Relaxed point defects in Tm2ZrNi2 (Pnnm)

Each is one defect in a periodic cell, named by the atoms that it adds and removes. Nearby atoms may have rearranged, and its site needn't be the most stable one. Unless it was free, the lattice is the bulk crystal's, which may come from another functional.

One interstitial H atom (HNi16Tm16Zr8), relaxed in r2SCAN with the lattice free:
41
Lattice="0 0 -6.8063 -0.0181 -9.4156 0 -12.6923 -0.0243 10.2095" pbc="T T T"
Tm -1.285 -8.062 -5.113
Ni -0.402 -3.473 -5.111
Ni -3.319 -8.424 -3.41
Zr -1.656 -5.089 -3.41
Tm -1.931 -1.746 -3.41
Tm -1.285 -8.062 -1.707
Tm -4.446 -6.531 -1.688
Ni -3.032 -3.605 -1.735
Ni -0.402 -3.473 -1.708
Zr -4.734 -0.47 -1.712
Ni -3.318 -8.47 -0.007
Ni -5.972 -8.344 -0.007
Tm -7.507 -6.011 -0.007
H -5.368 -5.593 -0.007
Zr -1.647 -5.074 -0.007
Tm -5.076 -3.506 -0.007
Tm -1.932 -1.764 -0.007
Ni -6.752 -1.31 -0.007
Zr -7.959 -9.008 1.685
Tm -4.446 -6.531 1.675
Ni -9.657 -5.769 1.658
Ni -3.032 -3.605 1.722
Tm -8.3 -2.933 1.689
Zr -4.734 -0.47 1.699
Ni -5.973 -8.205 3.397
Tm -10.763 -7.655 3.397
Tm -7.654 -6.026 3.397
Zr -11.083 -4.347 3.397
Tm -5.111 -3.398 3.397
Ni -6.765 -1.239 3.397
Ni -9.393 -1.017 3.397
Zr -7.959 -9.008 5.108
Ni -12.312 -5.953 5.097
Ni -9.657 -5.769 5.135
Tm -8.3 -2.933 5.104
Tm -11.427 -1.353 5.097
Tm -10.746 -7.655 6.8
Zr -11.096 -4.335 6.8
Ni -9.395 -1.03 6.8
Ni -12.312 -5.953 8.503
Tm -11.427 -1.353 8.502
